Relaxed structures: Ru(0001) on HfN(001) (rock salt structure)

The metal film is strained to fit the substrate, and the learned potential PET-MAD placed it. DFT then relaxed the substrate's upper half and the film's two nearest planes, with the rest of the film rigid.

The substrate's slab alone (32 Hf and 32 N atoms), relaxed in r2SCAN+rVV10:
64
Lattice="3.1926 6.3852 0 -9.5779 6.3852 0 0 0 26.896" pbc="T T F"
N -1.596 1.596 5.5
N -4.789 4.788 5.5
N -1.596 4.788 5.5
N 1.596 4.788 5.5
N -7.982 7.981 5.5
N -4.789 7.981 5.5
N -1.596 7.981 5.5
N -4.789 11.174 5.5
Hf 0 0 5.663
Hf -3.193 3.192 5.663
Hf 0 3.192 5.663
Hf -6.385 6.385 5.663
Hf -3.193 6.385 5.663
Hf 0 6.385 5.663
Hf -6.385 9.578 5.663
Hf -3.192 9.578 5.663
N 0 0 7.816
Hf -1.596 1.596 7.816
N -3.193 3.193 7.816
N 0 3.193 7.816
Hf -4.789 4.789 7.816
Hf -1.596 4.789 7.816
Hf 1.596 4.789 7.816
N -6.385 6.385 7.816
N -3.193 6.385 7.816
N 0 6.385 7.816
Hf -7.982 7.981 7.816
Hf -4.789 7.982 7.816
Hf -1.596 7.982 7.816
N -6.385 9.578 7.816
N -3.193 9.578 7.816
Hf -4.789 11.174 7.816
Hf 0 0 10.057
N -1.596 1.596 10.1
Hf -3.193 3.192 10.057
Hf 0 3.192 10.057
N -4.789 4.789 10.1
N -1.596 4.789 10.1
N 1.596 4.789 10.1
Hf -6.385 6.385 10.057
Hf -3.193 6.385 10.057
Hf 0 6.385 10.057
N -7.982 7.981 10.1
N -4.789 7.981 10.1
N -1.596 7.981 10.1
Hf -6.385 9.578 10.057
Hf -3.193 9.578 10.057
N -4.789 11.174 10.1
Hf -1.596 1.596 12.236
Hf -4.789 4.788 12.236
Hf -1.596 4.788 12.236
Hf 1.597 4.788 12.236
Hf -7.981 7.981 12.236
Hf -4.789 7.981 12.236
Hf -1.596 7.981 12.236
Hf -4.789 11.174 12.236
N 0 -0.001 12.385
N -3.193 3.192 12.385
N 0 3.192 12.385
N -6.385 6.385 12.385
N -3.193 6.385 12.385
N 0 6.385 12.385
N -6.385 9.577 12.385
N -3.192 9.577 12.385

The strained film alone (52 Ru atoms), relaxed in r2SCAN+rVV10:
52
Lattice="3.1926 6.3852 0 -9.5779 6.3852 0 0 0 26.896" pbc="T T F"
Ru 0.574 1.326 14.7
Ru -2.127 1.817 14.7
Ru -0.162 3.782 14.7
Ru -2.864 4.273 14.7
Ru -5.565 4.764 14.7
Ru 1.802 5.747 14.7
Ru -0.899 6.238 14.7
Ru -3.601 6.729 14.7
Ru -6.302 7.22 14.7
Ru -1.636 8.694 14.7
Ru -4.337 9.185 14.7
Ru -7.039 9.676 14.7
Ru -5.074 11.641 14.7
Ru -0.924 0.847 16.754
Ru 1.04 2.812 16.754
Ru -1.661 3.303 16.754
Ru -4.363 3.794 16.754
Ru 0.304 5.268 16.754
Ru -2.398 5.759 16.754
Ru -5.099 6.25 16.754
Ru -7.801 6.741 16.754
Ru -0.433 7.724 16.754
Ru -3.135 8.215 16.754
Ru -5.836 8.706 16.754
Ru -3.871 10.671 16.754
Ru -6.573 11.162 16.754
Ru 0.584 1.333 18.884
Ru -2.117 1.825 18.884
Ru -0.153 3.789 18.884
Ru -2.854 4.28 18.884
Ru -5.556 4.772 18.884
Ru 1.812 5.754 18.884
Ru -0.89 6.245 18.884
Ru -3.591 6.736 18.884
Ru -6.292 7.227 18.884
Ru -1.626 8.701 18.884
Ru -4.328 9.192 18.884
Ru -7.029 9.683 18.884
Ru -5.065 11.648 18.884
Ru -0.971 0.842 21.012
Ru 0.993 2.807 21.012
Ru -1.708 3.298 21.012
Ru -4.41 3.789 21.012
Ru 0.257 5.263 21.012
Ru -2.445 5.754 21.012
Ru -5.146 6.245 21.012
Ru -7.848 6.736 21.012
Ru -0.48 7.719 21.012
Ru -3.182 8.21 21.012
Ru -5.883 8.701 21.012
Ru -3.918 10.666 21.012
Ru -6.62 11.157 21.012
